Relaxed structures from a DFT study of SiI2CH3 adsorbed on Si-terminated ZrSi2(021) (axes c < a < b)

They can include metastable forms and reference structures, such as a clean host or a free molecule. Learned potentials proposed many of the starting structures, and made any amorphous part.

A slab (CH3I2Si37Zr18), relaxed in rev-vdW-DF2 with the first 30 atoms held:
61
Lattice="9.9472 0 0 -3.7619 9.2084 0 0 0 25" pbc="T T F"
Si 2.498 0.55 6
Si 4.559 3.619 6
Si 6.621 6.689 6
Si 7.399 1.712 6.352
Si -0.487 4.781 6.352
Si 1.575 7.851 6.352
Zr 9.669 0.187 7.045
Zr 1.783 3.256 7.045
Zr 3.845 6.326 7.045
Zr 4.782 1.242 7.301
Zr 6.844 4.311 7.301
Zr -1.041 7.381 7.301
Si -0.833 2.787 7.994
Si 1.229 5.856 7.994
Si 3.291 8.926 7.994
Si 2.007 0.879 8.345
Si 4.068 3.949 8.345
Si 6.13 7.018 8.345
Si 5.917 2.707 9.291
Si -1.969 5.777 9.291
Si 0.093 8.846 9.291
Si 8.756 0.8 9.642
Si 0.871 3.869 9.642
Si 2.932 6.939 9.642
Zr 3.141 2.345 10.335
Zr 5.202 5.414 10.335
Zr -2.683 8.484 10.335
Zr 6.14 0.33 10.591
Zr 8.202 3.4 10.591
Zr 0.316 6.469 10.591
Si 0.506 1.887 11.301
Si 2.575 4.969 11.259
Si 4.634 8.021 11.268
Si 5.417 3.06 11.648
Si -2.481 6.13 11.676
Si -0.414 9.164 11.651
Si 7.246 1.825 12.577
Si -0.66 4.888 12.59
Si 1.406 7.957 12.584
Si 2.28 3 12.98
Si 4.298 5.992 12.963
Si -3.594 9.031 13.05
Zr 4.595 1.388 13.59
Zr 6.618 4.457 13.652
Zr -1.254 7.503 13.714
Zr -0.406 2.489 13.887
Zr 1.664 5.564 13.865
Zr 3.728 8.623 13.852
Si 1.944 1.012 14.293
Si 3.902 4.097 14.528
Si 5.868 7.058 14.534
Si 6.997 1.952 14.903
Si -0.853 5.008 14.926
Si 1.222 8.116 14.921
Si 1.98 1.133 16.593
I -1.744 7.827 17.041
H 4.309 1.455 17.364
I -0.193 2.103 17.404
H 3.354 2.964 17.511
C 3.334 1.873 17.656
H 3.14 1.647 18.715

A slab (CH3I2Si37Zr18), relaxed in rev-vdW-DF2 with the first 30 atoms held:
61
Lattice="9.9472 0 0 -3.7619 9.2084 0 0 0 25" pbc="T T F"
Si 2.498 0.55 6
Si 4.559 3.619 6
Si 6.621 6.689 6
Si 7.399 1.712 6.352
Si -0.487 4.781 6.352
Si 1.575 7.851 6.352
Zr 9.669 0.187 7.045
Zr 1.783 3.256 7.045
Zr 3.845 6.326 7.045
Zr 4.782 1.242 7.301
Zr 6.844 4.311 7.301
Zr -1.041 7.381 7.301
Si -0.833 2.787 7.994
Si 1.229 5.856 7.994
Si 3.291 8.926 7.994
Si 2.007 0.879 8.345
Si 4.068 3.949 8.345
Si 6.13 7.018 8.345
Si 5.917 2.707 9.291
Si -1.969 5.777 9.291
Si 0.093 8.846 9.291
Si 8.756 0.8 9.642
Si 0.871 3.869 9.642
Si 2.932 6.939 9.642
Zr 3.141 2.345 10.335
Zr 5.202 5.414 10.335
Zr -2.683 8.484 10.335
Zr 6.14 0.33 10.591
Zr 8.202 3.4 10.591
Zr 0.316 6.469 10.591
Si 0.513 1.885 11.268
Si 2.56 4.946 11.259
Si 4.63 8.027 11.301
Si 5.401 3.037 11.648
Si -2.455 6.126 11.651
Si -0.428 9.187 11.676
Si 7.237 1.81 12.577
Si -0.649 4.897 12.585
Si 1.411 7.97 12.59
Si 2.264 2.963 12.963
Si 4.27 5.963 12.979
Si -3.534 9.12 13.05
Zr 6.638 4.43 13.59
Zr 4.562 1.396 13.652
Zr -1.234 7.532 13.715
Zr -0.388 2.496 13.852
Zr 1.665 5.564 13.865
Zr 3.728 8.643 13.888
Si 5.984 7.026 14.292
Si 1.871 1.106 14.534
Si 3.87 4.047 14.527
Si 7.025 1.994 14.903
Si -0.865 5.007 14.922
Si 1.228 8.104 14.926
Si 5.885 6.948 16.592
I -1.719 7.863 17.04
H 6.477 4.675 17.37
I 4.165 8.593 17.402
H 4.715 4.974 17.501
C 5.712 5.414 17.655
H 5.837 5.68 18.715

A slab (CH3I2Si37Zr18), relaxed in rev-vdW-DF2 with the first 30 atoms held:
61
Lattice="9.9472 0 0 -3.7619 9.2084 0 0 0 25" pbc="T T F"
Si 2.498 0.55 6
Si 4.559 3.619 6
Si 6.621 6.689 6
Si 7.399 1.712 6.352
Si -0.487 4.781 6.352
Si 1.575 7.851 6.352
Zr 9.669 0.187 7.045
Zr 1.783 3.256 7.045
Zr 3.845 6.326 7.045
Zr 4.782 1.242 7.301
Zr 6.844 4.311 7.301
Zr -1.041 7.381 7.301
Si -0.833 2.787 7.994
Si 1.229 5.856 7.994
Si 3.291 8.926 7.994
Si 2.007 0.879 8.345
Si 4.068 3.949 8.345
Si 6.13 7.018 8.345
Si 5.917 2.707 9.291
Si -1.969 5.777 9.291
Si 0.093 8.846 9.291
Si 8.756 0.8 9.642
Si 0.871 3.869 9.642
Si 2.932 6.939 9.642
Zr 3.141 2.345 10.335
Zr 5.202 5.414 10.335
Zr -2.683 8.484 10.335
Zr 6.14 0.33 10.591
Zr 8.202 3.4 10.591
Zr 0.316 6.469 10.591
Si 0.513 1.899 11.259
Si 2.572 4.952 11.268
Si 4.63 8.025 11.301
Si -0.407 9.199 11.648
Si 5.404 3.06 11.676
Si -2.476 6.095 11.651
Si 7.226 1.819 12.59
Si -0.655 4.887 12.584
Si 1.422 7.964 12.577
Si 2.237 2.922 12.963
Si -3.544 9.139 12.979
Si 4.292 5.961 13.051
Zr -1.229 7.527 13.59
Zr 4.557 1.388 13.652
Zr 6.631 4.433 13.715
Zr -0.397 2.494 13.865
Zr 1.666 5.553 13.852
Zr 3.717 8.627 13.886
Si 6.068 7.151 14.293
Si 1.841 1.026 14.528
Si 3.806 3.988 14.534
Si 7.033 1.937 14.926
Si -0.839 5.046 14.921
Si 1.174 8.09 14.903
Si 6.1 7.271 16.594
I 6.138 4.755 17.035
H -1.52 7.588 17.366
I 3.925 8.229 17.412
H -2.469 9.1 17.513
C -2.493 8.009 17.657
H -2.689 7.783 18.716

A slab (CH3I2Si37Zr18), relaxed in rev-vdW-DF2 with the first 30 atoms held:
61
Lattice="9.9472 0 0 -3.7619 9.2084 0 0 0 25" pbc="T T F"
Si 2.498 0.55 6
Si 4.559 3.619 6
Si 6.621 6.689 6
Si 7.399 1.712 6.352
Si -0.487 4.781 6.352
Si 1.575 7.851 6.352
Zr 9.669 0.187 7.045
Zr 1.783 3.256 7.045
Zr 3.845 6.326 7.045
Zr 4.782 1.242 7.301
Zr 6.844 4.311 7.301
Zr -1.041 7.381 7.301
Si -0.833 2.787 7.994
Si 1.229 5.856 7.994
Si 3.291 8.926 7.994
Si 2.007 0.879 8.345
Si 4.068 3.949 8.345
Si 6.13 7.018 8.345
Si 5.917 2.707 9.291
Si -1.969 5.777 9.291
Si 0.093 8.846 9.291
Si 8.756 0.8 9.642
Si 0.871 3.869 9.642
Si 2.932 6.939 9.642
Zr 3.141 2.345 10.335
Zr 5.202 5.414 10.335
Zr -2.683 8.484 10.335
Zr 6.14 0.33 10.591
Zr 8.202 3.4 10.591
Zr 0.316 6.469 10.591
Si 0.513 1.885 11.268
Si 2.56 4.946 11.259
Si 4.63 8.027 11.301
Si 5.401 3.037 11.648
Si -2.455 6.126 11.651
Si -0.427 9.187 11.676
Si 7.237 1.81 12.577
Si -0.649 4.897 12.584
Si 1.411 7.97 12.59
Si 2.264 2.963 12.963
Si 4.27 5.963 12.979
Si -3.534 9.12 13.05
Zr 6.638 4.43 13.59
Zr 4.562 1.395 13.651
Zr -1.235 7.531 13.714
Zr -0.388 2.496 13.852
Zr 1.665 5.564 13.865
Zr 3.728 8.643 13.887
Si 5.984 7.026 14.292
Si 1.871 1.106 14.534
Si 3.869 4.047 14.527
Si 7.025 1.993 14.903
Si -0.865 5.007 14.922
Si 1.227 8.104 14.925
Si 5.884 6.948 16.591
I -1.721 7.861 17.041
H 6.471 4.672 17.361
I 4.166 8.593 17.405
H 4.711 4.976 17.497
C 5.709 5.412 17.651
H 5.837 5.675 18.711

A slab (CH3I2Si37Zr18), relaxed in rev-vdW-DF2 with the first 30 atoms held:
61
Lattice="9.9472 0 0 -3.7619 9.2084 0 0 0 25" pbc="T T F"
Si 2.498 0.55 6
Si 4.559 3.619 6
Si 6.621 6.689 6
Si 7.399 1.712 6.352
Si -0.487 4.781 6.352
Si 1.575 7.851 6.352
Zr 9.669 0.187 7.045
Zr 1.783 3.256 7.045
Zr 3.845 6.326 7.045
Zr 4.782 1.242 7.301
Zr 6.844 4.311 7.301
Zr -1.041 7.381 7.301
Si -0.833 2.787 7.994
Si 1.229 5.856 7.994
Si 3.291 8.926 7.994
Si 2.007 0.879 8.345
Si 4.068 3.949 8.345
Si 6.13 7.018 8.345
Si 5.917 2.707 9.291
Si -1.969 5.777 9.291
Si 0.093 8.846 9.291
Si 8.756 0.8 9.642
Si 0.871 3.869 9.642
Si 2.932 6.939 9.642
Zr 3.141 2.345 10.335
Zr 5.202 5.414 10.335
Zr -2.683 8.484 10.335
Zr 6.14 0.33 10.591
Zr 8.202 3.4 10.591
Zr 0.316 6.469 10.591
Si 0.496 1.873 11.272
Si 2.561 4.953 11.254
Si 4.633 8.039 11.286
Si 5.435 3.013 11.645
Si -2.432 6.109 11.633
Si -0.402 9.166 11.652
Si 7.264 1.791 12.58
Si -0.608 4.886 12.587
Si 1.446 7.934 12.57
Si 4.315 6.066 12.945
Si 2.211 2.855 13.006
Si -3.535 9.134 13.029
Zr 4.586 1.323 13.635
Zr 6.693 4.431 13.575
Zr -1.227 7.526 13.648
Zr 1.709 5.547 13.825
Zr -0.39 2.496 13.866
Zr 3.73 8.639 13.888
Si 4.057 3.948 14.139
Si 6.046 7.016 14.375
Si 1.836 0.986 14.597
Si 7.03 1.996 14.912
Si -0.837 5.043 14.929
Si 1.207 8.077 14.903
Si 5.243 6.553 16.476
I 3.056 4.898 16.559
I 4.15 8.638 17.384
H 6.591 4.786 17.57
C 6.262 5.795 17.861
H 7.152 6.423 18.019
H 5.687 5.743 18.796
